Relaxed surfaces of Fe3Co (Fm-3m)

Miller indices refer to the conventional cell with roughly a = 5.7 Å. A slab's termination, or an adsorbate's site, needn't be the most stable one. Unless it was free, the lattice is the bulk crystal's, which may come from another functional.

A (110) slab (5 Co and 15 Fe atoms, net moment 48.9 μB), relaxed in RPBE:
20
Lattice="4.0679 0 0 0 5.7529 0 0 0 22.2758" pbc="T T F"
Fe 0 0 7.021
Fe 2.034 1.457 7.09
Fe 2.034 4.296 7.09
Co 0 2.876 7.171
Co 2.034 0 9.086
Fe 0 1.425 9.1
Fe 2.034 2.876 9.107
Fe 0 4.328 9.1
Fe 0 0 11.138
Fe 2.034 1.439 11.138
Co 0 2.876 11.138
Fe 2.034 4.314 11.138
Co 2.034 0 13.19
Fe 0 1.425 13.176
Fe 2.034 2.876 13.169
Fe 0 4.328 13.176
Co 0 2.876 15.105
Fe 2.034 1.457 15.186
Fe 2.034 4.296 15.186
Fe 0 0 15.254

A (110) slab with CO2H added as an adsorbate (1 C, 10 Co, 30 Fe, 1 H and 2 O atoms, net moment 96.9 μB), relaxed in RPBE with the first 24 atoms held:
44
Lattice="4.0679 5.7529 0 -4.0679 5.7529 0 0 0 22.2758" pbc="T T F"
Fe 0 0 5.771
Fe -2.034 4.296 5.84
Fe 2.034 4.296 5.84
Fe 0 5.753 5.771
Fe -2.034 7.21 5.84
Fe 2.034 7.21 5.84
Co 0 2.876 5.921
Co 0 8.629 5.921
Fe 0 1.425 7.85
Fe 0 4.328 7.85
Co -2.034 5.753 7.836
Co 2.034 5.753 7.836
Fe 0 7.177 7.85
Fe 0 10.081 7.85
Fe -2.034 2.876 7.857
Fe 2.034 2.876 7.857
Fe 0 0 9.888
Co 0 2.876 9.888
Fe -2.034 4.314 9.888
Fe 2.034 4.314 9.888
Fe 0 5.753 9.888
Fe -2.034 7.192 9.888
Fe 2.034 7.192 9.888
Co 0 8.629 9.888
Fe -0.001 1.42 11.938
Fe -2.025 2.87 11.921
Fe 2.023 2.87 11.918
Fe -0.001 4.324 11.901
Co -2.043 5.753 11.945
Co 2.041 5.754 11.945
Fe 0 7.18 11.911
Fe -0.001 10.082 11.925
Co -0.001 8.619 13.828
Co 0.001 2.892 13.911
Fe -2.02 4.28 13.921
Fe 2.015 4.278 13.916
Fe -0.002 5.755 13.94
Fe -2.016 7.204 13.963
Fe 2.014 7.204 13.97
Fe -0.004 11.428 14.089
C -0.015 2.137 15.663
O -0.057 0.857 15.847
H 0.041 3.771 16.588
O 0.01 2.825 16.829

A (110) slab with CO2H added as an adsorbate (1 C, 10 Co, 30 Fe, 1 H and 2 O atoms, net moment 97 μB), relaxed in RPBE with the first 24 atoms held:
44
Lattice="4.0679 5.7529 0 -4.0679 5.7529 0 0 0 22.2758" pbc="T T F"
Fe 0 0 5.771
Fe -2.034 4.296 5.84
Fe 2.034 4.296 5.84
Fe 0 5.753 5.771
Fe -2.034 7.21 5.84
Fe 2.034 7.21 5.84
Co 0 2.876 5.921
Co 0 8.629 5.921
Fe 0 1.425 7.85
Fe 0 4.328 7.85
Co -2.034 5.753 7.836
Co 2.034 5.753 7.836
Fe 0 7.177 7.85
Fe 0 10.081 7.85
Fe -2.034 2.876 7.857
Fe 2.034 2.876 7.857
Fe 0 0 9.888
Co 0 2.876 9.888
Fe -2.034 4.314 9.888
Fe 2.034 4.314 9.888
Fe 0 5.753 9.888
Fe -2.034 7.192 9.888
Fe 2.034 7.192 9.888
Co 0 8.629 9.888
Fe 0.004 1.418 11.929
Fe -2.031 2.875 11.918
Fe 2.03 2.885 11.89
Fe -0.01 4.328 11.94
Co 2.036 5.749 11.935
Fe -0.006 7.177 11.909
Fe 0.008 10.087 11.934
Co -2.036 5.744 11.958
Co -0.022 8.601 13.82
Co -0.001 2.864 13.851
Fe 2.027 4.29 13.9
Fe 2.026 7.187 13.905
Fe -2.017 7.259 13.936
Fe -2.046 4.205 14.023
Fe -0.018 5.783 14.028
Fe -4.044 5.778 14.085
C -2.215 6.368 15.649
O -2.656 5.137 15.742
H -1.727 7.849 16.702
O -2.042 6.938 16.864

A (110) slab with CO2H added as an adsorbate (1 C, 10 Co, 30 Fe, 1 H and 2 O atoms, net moment 96.9 μB), relaxed in RPBE with the first 24 atoms held:
44
Lattice="4.0679 5.7529 0 -4.0679 5.7529 0 0 0 22.2758" pbc="T T F"
Fe 0 0 5.771
Fe -2.034 4.296 5.84
Fe 2.034 4.296 5.84
Fe 0 5.753 5.771
Fe -2.034 7.21 5.84
Fe 2.034 7.21 5.84
Co 0 2.876 5.921
Co 0 8.629 5.921
Fe 0 1.425 7.85
Fe 0 4.328 7.85
Co -2.034 5.753 7.836
Co 2.034 5.753 7.836
Fe 0 7.177 7.85
Fe 0 10.081 7.85
Fe -2.034 2.876 7.857
Fe 2.034 2.876 7.857
Fe 0 0 9.888
Co 0 2.876 9.888
Fe -2.034 4.314 9.888
Fe 2.034 4.314 9.888
Fe 0 5.753 9.888
Fe -2.034 7.192 9.888
Fe 2.034 7.192 9.888
Co 0 8.629 9.888
Fe -0.002 1.422 11.92
Fe -2.033 2.877 11.916
Fe 0.006 4.332 11.932
Co -2.034 5.753 11.938
Co 2.034 5.753 11.948
Fe 0.006 7.173 11.932
Fe -2.033 8.629 11.916
Fe -0.003 10.083 11.92
Co 0.001 2.875 13.833
Co 0.001 8.63 13.833
Fe -2.046 4.308 13.915
Fe -2.047 7.196 13.915
Fe 2.059 4.22 13.978
Fe 4.016 5.751 14.004
Fe 2.059 7.286 13.977
Fe 0.015 5.752 14.051
O 1.474 5.746 15.581
C 2.8 5.752 15.552
H -3.855 5.745 16.735
O 3.308 5.75 16.816

A (110) slab with CO2H added as an adsorbate (1 C, 10 Co, 30 Fe, 1 H and 2 O atoms, net moment 97.4 μB), relaxed in RPBE with the first 24 atoms held:
44
Lattice="4.0679 5.7529 0 -4.0679 5.7529 0 0 0 22.2758" pbc="T T F"
Fe 0 0 5.771
Fe -2.034 4.296 5.84
Fe 2.034 4.296 5.84
Fe 0 5.753 5.771
Fe -2.034 7.21 5.84
Fe 2.034 7.21 5.84
Co 0 2.876 5.921
Co 0 8.629 5.921
Fe 0 1.425 7.85
Fe 0 4.328 7.85
Co -2.034 5.753 7.836
Co 2.034 5.753 7.836
Fe 0 7.177 7.85
Fe 0 10.081 7.85
Fe -2.034 2.876 7.857
Fe 2.034 2.876 7.857
Fe 0 0 9.888
Co 0 2.876 9.888
Fe -2.034 4.314 9.888
Fe 2.034 4.314 9.888
Fe 0 5.753 9.888
Fe -2.034 7.192 9.888
Fe 2.034 7.192 9.888
Co 0 8.629 9.888
Fe 0.013 1.41 11.944
Fe 0.003 4.328 11.908
Co 2.043 5.756 11.927
Fe -0.011 7.173 11.922
Fe -2.034 8.616 11.914
Fe 2.036 8.625 11.894
Fe -0.002 10.093 11.925
Co -2.042 5.767 11.965
Co -0.003 2.895 13.821
Co 0.008 8.629 13.812
Fe -2.026 4.264 13.893
Fe 2.025 4.297 13.884
Fe 2.034 7.213 13.903
Fe 0.012 5.745 13.983
Fe -2.019 7.258 14.096
Fe -0.008 11.476 14.16
O -2.035 7.1 16.133
O -3.865 5.755 16.151
C -2.937 6.422 16.715
H -2.918 6.404 17.821

A (110) slab with CO2H added as an adsorbate (1 C, 10 Co, 30 Fe, 1 H and 2 O atoms, net moment 97.3 μB), relaxed in RPBE with the first 24 atoms held:
44
Lattice="4.0679 5.7529 0 -4.0679 5.7529 0 0 0 22.2758" pbc="T T F"
Fe 0 0 5.771
Fe -2.034 4.296 5.84
Fe 2.034 4.296 5.84
Fe 0 5.753 5.771
Fe -2.034 7.21 5.84
Fe 2.034 7.21 5.84
Co 0 2.876 5.921
Co 0 8.629 5.921
Fe 0 1.425 7.85
Fe 0 4.328 7.85
Co -2.034 5.753 7.836
Co 2.034 5.753 7.836
Fe 0 7.177 7.85
Fe 0 10.081 7.85
Fe -2.034 2.876 7.857
Fe 2.034 2.876 7.857
Fe 0 0 9.888
Co 0 2.876 9.888
Fe -2.034 4.314 9.888
Fe 2.034 4.314 9.888
Fe 0 5.753 9.888
Fe -2.034 7.192 9.888
Fe 2.034 7.192 9.888
Co 0 8.629 9.888
Fe 0.008 1.416 11.929
Fe -2.028 2.875 11.903
Fe 2.027 2.877 11.898
Fe -0.008 4.338 11.936
Co 2.036 5.75 11.932
Fe -0.009 7.166 11.918
Fe 0.009 10.094 11.924
Co -2.034 5.75 11.972
Co -0.008 2.88 13.837
Co -0.003 8.627 13.775
Fe 2.022 4.303 13.889
Fe 2.042 7.191 13.882
Fe -2.052 4.181 13.992
Fe -2.034 7.316 13.98
Fe -0.022 5.744 14.09
Fe -4.027 5.784 14.088
O -2.948 5.031 15.692
O -1.144 6.486 15.681
C -2.417 6.224 15.94
H -2.896 6.831 16.719

A (110) slab (10 Co and 30 Fe atoms, net moment 97.4 μB), relaxed in RPBE with the first 24 atoms held:
40
Lattice="4.0679 5.7529 0 -4.0679 5.7529 0 0 0 22.2758" pbc="T T F"
Fe 0 0 5.771
Fe -2.034 4.296 5.84
Fe 2.034 4.296 5.84
Fe 0 5.753 5.771
Fe -2.034 7.21 5.84
Fe 2.034 7.21 5.84
Co 0 2.876 5.921
Co 0 8.629 5.921
Fe 0 1.425 7.85
Fe 0 4.328 7.85
Co -2.034 5.753 7.836
Co 2.034 5.753 7.836
Fe 0 7.177 7.85
Fe 0 10.081 7.85
Fe -2.034 2.876 7.857
Fe 2.034 2.876 7.857
Fe 0 0 9.888
Co 0 2.876 9.888
Fe -2.034 4.314 9.888
Fe 2.034 4.314 9.888
Fe 0 5.753 9.888
Fe -2.034 7.192 9.888
Fe 2.034 7.192 9.888
Co 0 8.629 9.888
Fe -0.001 1.424 11.927
Fe -2.033 2.876 11.917
Fe 0 4.328 11.925
Co -2.033 5.754 11.939
Co 2.034 5.753 11.94
Fe 0.002 7.178 11.926
Fe -2.033 8.629 11.919
Fe 0.001 10.082 11.926
Co 0.002 2.878 13.852
Fe -2.034 4.296 13.934
Fe 2.035 4.298 13.934
Fe -2.033 7.214 13.939
Fe 2.035 7.211 13.935
Co 0.001 8.631 13.851
Fe -4.066 5.754 14.013
Fe 0 5.754 14.008
